Relaxed structures: amorphous In75Hf20Ga5 oxide

A learned potential made each cell by melting and quenching, and DFT then relaxed it at 0 K.

A cell of the glass, with its volume free (Ga2Hf8In30O64), relaxed in r2SCAN+rVV10:
104
Lattice="11.0378 0 0 0 11.0378 0 0 0 11.0378" pbc="T T T"
O 6.665 2.226 0.008
O 8.319 9.505 0.029
O 8.936 5.875 0.09
Ga 7.589 0.327 0.167
O 3.732 1.217 0.371
In 10.895 5.309 0.385
O 1.767 4.277 0.502
Hf 2.628 8.189 0.559
In 10.444 10.056 0.553
O 1.024 1.229 0.791
O 5.952 7.957 0.778
Hf 7.778 3.972 0.917
Hf 8.064 7.581 0.856
O 9.297 0.715 1.016
O 1.319 9.573 1.164
Hf 5.043 5.979 1.37
O 9.971 8.121 1.371
O 6.343 11.036 1.508
In 5.284 1.968 1.669
O 9.678 3.692 1.69
O 7.157 5.787 1.938
In 2.517 0.138 2.023
O 3.024 6.701 1.967
O 3.767 9.322 2.04
In 10.634 1.775 2.184
O 4.425 4.137 2.233
O 0.297 5.779 2.44
Hf 5.831 9.32 2.357
O 7.066 2.858 2.473
In 2.177 4.762 2.457
O 7.659 8.439 2.773
O 5.213 7.174 3.136
O 4.18 0.946 3.166
In 10.573 7.641 3.247
O 0.682 3.117 3.428
O 0.982 0.416 3.493
In 3.35 8.013 3.804
In 10.202 4.503 3.852
In 7.095 6.625 3.917
O 8.725 11.019 3.965
In 7.716 1.717 4.093
O 9.158 6.261 4.079
O 1.301 8.165 4.097
O 5.826 9.678 4.31
O 2.729 4.631 4.363
In 4.597 3.852 4.52
O 8.933 3.208 4.922
In 1.378 2.005 5.032
O 5.892 2.378 5.028
O 3.169 9.915 5.015
Hf 4.727 0.327 5.116
O 6.26 5.118 5.125
O 9.882 8.793 5.092
In 0.802 9.917 5.112
Hf 7.847 9.654 5.157
O 3.359 1.793 5.62
O 3.652 7.131 5.665
O 6.742 0.316 5.766
O 0.115 5.548 5.785
O 7.428 7.614 5.773
O 0.3 0.611 6.144
In 2.203 5.573 6.137
In 9.488 6.901 6.158
In 7.412 3.782 6.328
O 1.511 3.398 6.714
O 4.07 4.515 6.676
In 5.384 6.228 6.732
In 3.464 8.886 6.939
O 8.981 4.977 7.223
O 8.039 9.927 7.225
O 4.652 10.706 7.171
O 1.447 9.406 7.322
In 3.369 2.684 7.523
O 7.657 2.174 7.588
In 10.829 4.053 7.585
Hf 6.646 0.36 7.804
O 5.046 7.886 7.831
O 2.17 6.686 7.962
In 0.552 0.285 8.15
O 6.471 4.906 8.07
O 9.759 7.448 8.203
O 5.134 1.801 8.472
O 10.601 2.134 8.58
In 0.682 7.974 8.708
O 2.33 1.169 8.856
Ga 8.844 2.165 9.04
In 8.664 9.159 8.995
In 8.255 5.689 9.065
O 8.197 0.489 9.414
O 3.48 3.711 9.448
O 0.377 4.882 9.382
In 5.71 3.507 9.499
O 10.738 9.84 9.454
O 6 10.299 9.54
In 4.087 0.14 9.557
In 2.456 5.526 9.687
O 7.44 7.5 9.712
In 5.399 8.229 9.783
O 8.469 3.703 9.953
O 3.404 9.23 10.03
In 2.134 2.435 10.604
O 1.156 7.148 10.642
O 4.009 6.648 10.667
O 6.082 4.86 11.003

A cell of the glass, with its volume free (Ga2Hf8In30O64), relaxed in r2SCAN+rVV10:
104
Lattice="11.1142 0 0 0 11.1142 0 0 0 11.1142" pbc="T T T"
In 10.404 11.037 0.106
O 2.618 1.821 0.237
In 0.826 2.78 0.211
O 7.313 3.091 0.214
In 1.629 8.789 0.31
O 1.258 4.835 0.431
O 9.093 9.348 0.494
O 8.678 6.375 0.663
In 3.95 0.228 0.914
O 0.116 7.425 0.938
O 3.467 9.318 1.048
Ga 8.963 2.438 1.116
In 5.254 3.345 1.134
O 3.73 6.792 1.087
In 7.194 9.857 1.091
In 10.376 5.34 1.287
O 10.768 1.563 1.486
O 6.046 8.117 1.596
O 0.549 10.175 1.665
O 5.868 0.073 1.785
In 2.421 5.503 2.043
O 6.715 4.824 2.11
O 3.564 3.865 2.238
O 9.385 3.845 2.416
In 10.219 8.661 2.41
In 7.248 6.731 2.58
O 8.104 1.595 2.7
O 3.232 0.842 2.85
In 4.203 8.053 2.799
O 0.497 5.303 3.042
O 8.532 9.883 2.958
In 0.987 0.694 3.066
O 5.509 2.512 3.145
O 9.037 7.15 3.49
In 7.431 3.456 3.61
In 5.454 0.392 3.728
O 2.97 6.607 3.718
O 1.491 2.661 3.817
Hf 3.478 2.691 3.843
O 0.532 8.416 3.908
Hf 8.754 0.334 4.135
O 4.656 9.605 4.085
In 10.697 3.533 4.168
O 5.86 6.914 4.203
O 10.374 1.369 4.33
In 1.129 6.53 4.647
O 1.366 10.795 4.851
O 8.85 3.964 5.131
O 7.077 0.518 5.224
O 4.359 1.346 5.323
O 3.454 4.012 5.448
In 8.912 7.772 5.435
In 4.928 5.458 5.475
Ga 0.381 9.36 5.537
O 6.38 3.631 5.621
O 9.6 9.82 5.614
In 5.382 8.533 5.673
O 0.578 4.727 5.788
In 2.894 0.083 6.097
O 3.867 7.174 6.116
O 11.007 7.464 6.177
In 6.082 1.758 6.62
O 7.237 8.546 6.581
Hf 7.92 4.385 6.942
O 8.839 6.281 6.899
O 4.247 9.873 6.892
In 2.056 3.731 6.957
O 6.303 5.775 7.001
O 1.518 9.48 7.119
O 2.131 1.565 7.458
Hf 10.777 5.809 7.455
In 8.507 10.165 7.554
O 10.017 3.971 7.733
O 1.839 5.975 7.675
In 2.938 7.936 7.744
O 9.998 0.406 7.912
O 7.7 2.623 8.023
O 6.802 0.089 8.204
O 4.931 1.986 8.295
Hf 7.042 7.114 8.335
In 0.879 10.951 8.483
O 5.086 8.013 8.643
In 5.026 10.251 8.75
O 8.594 8.427 8.765
In 9.731 2.302 8.96
O 7.823 5.26 8.98
O 2.298 3.689 9.086
Hf 3.275 1.886 9.397
O 10.944 6.369 9.368
O 3.068 10.947 9.386
In 6.776 1.697 9.747
O 0.367 1.365 9.831
In 1.874 5.686 9.763
O 2.778 7.628 9.882
O 0.258 9.534 9.99
In 9.8 7.815 10.35
O 6.625 7.054 10.352
O 8.682 1.053 10.665
O 5.269 4.796 10.734
O 5.625 9.759 10.653
O 4.972 1.686 10.804
Hf 4.84 7.836 10.825
O 9.97 3.564 10.877
Hf 7.224 5.118 10.859

A cell of the glass, with its volume free (Ga2Hf8In30O64), relaxed in r2SCAN+rVV10:
104
Lattice="11.037 0 0 0 11.037 0 0 0 11.037" pbc="T T T"
O 8.128 3.351 0.002
Hf 3.371 4.12 0.209
In 6.283 2.228 0.305
O 1.829 5.449 0.415
O 10.601 9.236 0.402
O 5.474 4.194 0.615
O 10.521 1.049 0.67
O 2.235 10.992 0.787
In 8.257 5.292 0.923
O 6.984 7.018 0.859
In 8.784 8.291 0.942
O 1.896 2.82 0.99
O 10.24 4.277 1.238
O 4.421 6.509 1.535
In 2.377 7.175 1.49
In 9.26 2.406 1.59
O 7.465 1.273 1.732
O 4.447 9.573 1.789
In 0.413 10.475 1.94
O 3.745 3.773 2.245
In 5.777 8.129 2.343
O 9.366 6.77 2.385
O 7.416 4.338 2.548
O 1.749 8.88 2.635
Hf 5.409 4.833 2.706
O 7.666 9.024 2.766
Hf 2.351 2.453 2.932
In 10.695 5.249 3.036
In 7.92 0.048 3.314
O 1.178 0.887 3.324
O 3.938 1.094 3.426
O 1.444 6.301 3.383
O 9.926 10.621 3.446
In 3.333 10.15 3.5
O 9.137 2.211 3.722
O 0.984 3.778 3.738
O 6.344 6.593 3.798
O 4.037 5.458 4.141
O 5.78 3.308 4.237
In 8.406 7.384 4.156
O 4.874 8.807 4.335
In 7.798 3.61 4.524
In 1.227 8.081 4.568
In 10.723 1.196 4.723
O 9.196 5.22 4.729
O 3.026 3.013 4.926
Hf 2.269 4.93 4.943
O 10.284 8.038 4.989
O 6.821 0.586 5.142
Hf 4.684 1.891 5.131
O 2 9.909 5.117
Hf 4.798 6.94 5.288
O 2.77 7.002 5.664
O 7.703 8.565 5.861
In 5.926 9.77 6.065
O 4.373 0.104 6.197
O 10.649 2.819 6.194
O 0.675 5.522 6.196
O 9.744 0.146 6.402
O 5.832 5.504 6.356
Hf 9.981 4.711 6.601
In 9.654 9.059 6.62
O 7.974 3.241 6.669
In 7.892 1.11 6.961
O 1.668 1.22 6.953
O 5.199 8.03 7.014
O 4.541 2.54 7.132
O 2.986 4.791 7.09
In 2.582 10.366 7.059
O 9.122 6.585 7.213
In 7.01 6.886 7.39
In 1.993 6.588 7.671
O 1.645 8.636 7.712
In 2.459 2.923 7.809
In 10.842 1.523 7.875
In 5.098 4.397 8.048
O 6.592 10.712 8.037
O 9.819 4.489 8.628
In 4.901 1.068 8.7
O 9.96 8.993 8.67
O 8.935 1.433 8.813
In 8.034 3.563 8.965
O 6.745 5.387 9.011
Ga 9.47 7.156 8.974
O 7.619 7.925 9.044
O 3.346 10.75 9.004
O 0.47 6.651 9.117
O 6.203 2.643 9.15
O 0.803 2.997 9.221
O 0.477 0.034 9.313
Ga 6.765 9.485 9.526
O 3.98 5.417 9.61
In 0.876 8.863 9.66
O 3.401 2.638 9.767
O 5.239 8.678 10.192
In 9.588 10.893 10.203
In 0.098 4.893 10.338
In 5.512 6.583 10.44
In 1.5 1.439 10.568
O 5.256 0.509 10.745
O 9.465 6.487 10.695
O 2.535 8.385 10.799
O 7.911 9.959 10.893
Hf 3.824 10.028 10.954

A cell of the glass, with its volume free (Ga2Hf8In30O64), relaxed in r2SCAN+rVV10:
104
Lattice="11.0581 0 0 0 11.0581 0 0 0 11.0581" pbc="T T T"
O 6.715 7.654 0.11
O 9.625 9.257 0.15
O 0.028 6.245 0.303
O 8.995 4.153 0.437
In 7.822 5.974 0.368
In 4.478 3.975 0.46
In 1.87 1.149 0.644
O 3.592 10.538 0.632
O 6.402 10.417 0.692
Hf 1.945 6.744 0.831
O 8.705 1.291 0.959
O 0.249 2.475 1.063
O 5.661 2.052 1.178
In 5.212 8.427 1.226
O 6.396 4.776 1.296
O 0.962 10.631 1.604
In 7.559 3.017 1.75
O 3.33 7.835 1.826
In 10.324 5.14 1.964
O 8.94 6.73 1.978
In 10.385 9.428 2.101
O 2.669 1.929 2.393
O 1.387 5.36 2.352
O 4.023 4.316 2.545
O 0.892 8.13 2.586
In 2.58 9.713 2.615
In 10.171 1.687 2.678
In 6.742 10.803 2.733
In 4.598 2.235 3.043
O 6.087 7.33 2.994
O 9.213 3.59 3.068
O 8.415 9.502 3.125
O 4.967 9.583 3.057
In 5.82 5.261 3.301
In 2.064 3.674 3.439
O 6.41 3.228 3.643
O 8.183 0.949 3.728
In 8.208 7.451 3.774
O 10.67 11.009 3.811
O 10.463 5.869 4.149
In 1.329 6.762 4.117
O 5.451 0.728 4.236
O 0.321 2.707 4.232
O 2.634 10.882 4.426
O 7.692 5.489 4.557
Hf 5.026 8.277 4.649
O 3.004 8.091 4.817
O 3.627 2.603 4.948
Hf 9.441 4.42 5.019
Hf 9.078 10.516 5.027
In 1.033 0.97 5.11
O 2.207 5.024 5.11
O 5.018 6.1 5.157
O 9.471 8.582 5.222
In 6.904 1.925 5.268
O 6.819 7.988 5.558
Hf 3.944 0.606 5.78
O 8.572 2.828 5.988
In 4.015 4.36 6.041
O 0.862 7.275 6.107
O 4.785 9.81 6.151
O 7.678 0.06 6.286
Hf 6.76 6.138 6.415
O 10.525 0.377 6.461
Ga 2.448 8.156 6.621
O 10.687 4.144 6.692
O 6.01 4.24 6.778
O 8.761 5.918 6.807
O 2.28 1.176 6.877
O 5.46 1.58 6.946
In 10.057 7.591 6.902
In 1.356 5.309 7.132
O 3.118 6.636 7.445
In 9.821 2.156 7.507
In 6.163 10.7 7.682
O 2.003 9.482 7.76
O 2.952 4.062 7.888
O 6.062 6.762 8.188
In 0.258 10.618 8.316
In 6.393 2.997 8.465
O 0.091 6.349 8.504
O 10.189 8.919 8.453
In 9.593 4.985 8.595
In 2.255 2.261 8.714
O 8.494 3.265 8.827
O 0.223 2.953 8.98
O 7.264 9.508 8.955
O 4.489 10.812 9.036
In 4.182 5.976 9.07
O 9.672 0.698 9.227
Ga 6.275 8.074 9.449
O 6.645 1.185 9.563
O 1.613 0.393 9.682
O 5.434 4.365 9.693
O 8.801 6.596 9.703
In 2.92 9.55 9.704
O 4.424 8.048 9.972
Hf 10.492 7.738 10.119
O 3.519 2.212 10.522
O 1.443 8.221 10.523
In 8.218 10.725 10.452
In 9.905 2.442 10.557
Hf 5.029 0.671 10.765
O 3.139 5.517 10.866

A cell of the glass, with its volume free (Ga2Hf8In30O64), relaxed in r2SCAN+rVV10:
104
Lattice="11.039 0 0 0 11.039 0 0 0 11.039" pbc="T T T"
O 10.485 7.775 0.045
O 9.397 0.086 0.075
O 7.728 8.871 0.433
Hf 1.559 3.854 0.46
Ga 0.892 8.827 0.627
O 8.42 2.896 0.717
In 5.039 10.269 0.705
O 6.655 0.568 0.925
O 0.538 1.914 0.893
O 8.181 5.954 1.017
In 3.448 7.123 1.041
O 10.734 4.602 1.291
O 2.793 5.218 1.301
O 5.291 8.267 1.307
O 5.671 3.707 1.809
In 8.335 10.126 1.888
O 3.416 10.538 1.889
In 10.324 6.642 1.968
O 1.09 7.78 2.11
In 9.992 2.706 2.21
In 2.184 1.08 2.41
In 6.872 2.051 2.455
O 2.311 3.119 2.456
In 3.95 4.584 2.836
O 8.698 0.906 2.884
In 7.426 5.264 2.859
O 0.958 10.593 2.96
O 3.434 7.233 3.139
O 9.761 9.201 3.074
In 2.272 9.07 3.406
O 8.147 3.449 3.572
O 5.641 5.847 3.634
O 8.991 6.425 3.553
In 5.261 8.104 3.561
O 6.979 9.273 3.607
O 10.981 2.093 3.885
O 5.807 1.264 4.044
In 10.337 0.037 4.152
O 0.858 5.187 4.338
In 1.494 3.265 4.641
In 8.751 8.239 4.613
O 3.973 9.586 4.604
O 2.691 1.468 4.708
O 3.616 4.088 4.818
In 6.635 10.708 5.139
O 1.673 8.268 5.331
In 4.578 2.251 5.387
In 8.04 3.006 5.626
O 8.72 10.284 5.579
In 4.863 5.526 5.739
O 5.143 7.583 5.665
Hf 1.056 6.365 5.819
O 10.346 7.49 5.87
O 6.046 3.736 6.01
O 0.228 10.826 6.025
O 7.684 7.486 6.254
Hf 3.43 8.546 6.301
O 9.783 2.266 6.533
In 1.918 0.83 6.575
O 7.095 1.292 6.583
O 2.947 6.311 6.661
O 5.744 9.884 6.861
O 1.352 2.93 6.95
In 0.01 9.093 7.124
In 8.976 0.48 7.33
O 4.043 1.617 7.302
O 8.461 4.357 7.276
O 0.077 5.403 7.345
In 9.044 6.347 7.311
O 2.881 10.177 7.26
Hf 6.192 7.976 7.522
O 5.696 5.989 7.657
Hf 10.532 3.522 8.01
In 6.439 4.053 8.136
In 5.603 0.482 8.224
O 1.485 8.189 8.299
O 4.198 8.163 8.318
O 9.859 7.828 8.471
O 10.278 10.487 8.631
In 2.772 2.691 8.732
O 4.286 4.128 8.705
O 1.758 0.714 8.847
In 3.623 6.163 8.817
O 7.57 10.861 9.001
O 7.293 7.785 9.145
O 9.44 2.034 9.205
Hf 2.623 9.771 9.253
O 6.274 2.22 9.424
In 0.31 6.638 9.429
O 9.842 4.991 9.509
O 0.749 2.983 9.597
In 8.922 9.183 9.807
O 4.424 10.592 9.79
O 1.894 5.414 9.911
Hf 0.097 0.962 10.129
O 6.968 4.73 10.068
Hf 7.893 1.327 10.378
O 4.786 6.114 10.712
O 2.514 8.302 10.739
O 1.13 10.36 10.747
O 3.236 2.812 10.842
In 5.061 3.902 10.786
Ga 8.671 4.574 10.851
In 6.65 7.091 10.996

A cell of the glass, with its volume free (Ga2Hf8In30O64), relaxed in r2SCAN+rVV10:
104
Lattice="11.1257 0 0 0 11.1257 0 0 0 11.1257" pbc="T T T"
O 7.703 1.949 0.31
O 6.577 6.403 0.291
In 8.132 8.198 0.444
O 3.39 2.917 0.578
O 2.317 10.945 0.902
Hf 5.246 3.602 1.03
O 9.237 4.028 1
O 8.425 10.145 1.003
In 6.776 0.315 1.172
O 10.795 1.168 1.398
O 0.637 6.823 1.413
O 0.934 4.018 1.518
In 1.493 8.922 1.486
O 4.565 5.504 1.556
O 4.892 10.472 1.573
O 3.293 7.898 1.695
O 6.152 8.241 1.823
In 2.451 5.725 1.946
O 5.426 1.891 2.041
In 10.369 5.386 2.043
O 8.681 6.881 2.026
In 3.571 0.951 2.225
O 6.817 4.402 2.159
Hf 6.574 6.378 2.54
In 9.707 10.876 2.55
Ga 0.517 2.32 2.61
In 8.251 3.013 2.766
O 0.054 9.345 2.831
Hf 4.642 8.915 2.902
O 7.976 0.992 2.993
O 2.267 2.146 3.226
O 10.32 3.23 3.575
In 9.581 7.931 3.846
O 3.186 10.34 3.754
O 2.112 5.495 3.921
O 4.989 6.998 3.876
O 8.552 9.66 3.871
O 0.069 0.715 4.038
O 10.104 5.886 4.107
O 7.574 6.945 4.33
O 4.334 3.772 4.434
O 7.629 3.532 4.712
O 5.609 9.518 4.661
In 1.071 10.134 4.658
In 7.466 11.075 4.834
Ga 2.85 2.787 4.875
O 5.711 0.933 5.234
In 0.473 4.942 5.182
In 3.676 5.834 5.264
O 11.036 8.537 5.251
In 10.458 2.033 5.536
In 8.419 5.277 5.532
In 5.845 2.984 5.627
Hf 6.139 7.708 5.712
Hf 4.15 10.759 5.681
O 1.3 3.131 5.783
O 9.012 0.605 6.022
O 3.27 1.411 6.095
O 6.506 5.789 6.322
O 2.355 9.807 6.307
O 9.945 3.944 6.355
O 1.562 6.099 6.487
O 4.271 7.592 6.477
O 4.003 4.676 6.929
In 0.298 7.759 7.049
O 7.225 8.73 7.016
O 9.699 6.461 7.056
O 0.161 1.008 7.294
O 4.727 10.239 7.524
O 6.261 2.98 7.63
In 2.038 1.712 7.822
Hf 9.659 11.034 7.892
In 3.265 8.79 8.019
O 10.041 9.087 8.034
In 5.783 4.934 8.146
O 7.759 0.421 8.325
In 9.877 4.689 8.303
In 2.572 5.461 8.255
In 8.462 7.595 8.417
O 1.705 7.544 8.637
O 7.763 5.579 8.706
In 6.421 10.044 8.661
O 2.651 3.392 8.871
O 2.449 0.039 9.128
O 4.504 6.195 9.181
In 6.958 2.066 9.364
O 8.873 3.283 9.42
O 0.511 5.087 9.427
O 9.996 0.327 9.806
O 7.179 8.548 9.777
O 4.11 8.716 10.055
O 5.749 0.362 10.198
O 0.678 2.214 10.291
O 6.029 3.821 10.333
O 9.459 6.88 10.342
In 0.457 7.048 10.366
In 0.787 0.054 10.495
In 3.901 10.704 10.609
Hf 1.849 3.726 10.706
In 7.94 4.957 10.71
O 0.609 9.097 10.794
In 9.751 2.139 10.933
O 2.64 5.797 10.907
Hf 4.56 6.92 10.984
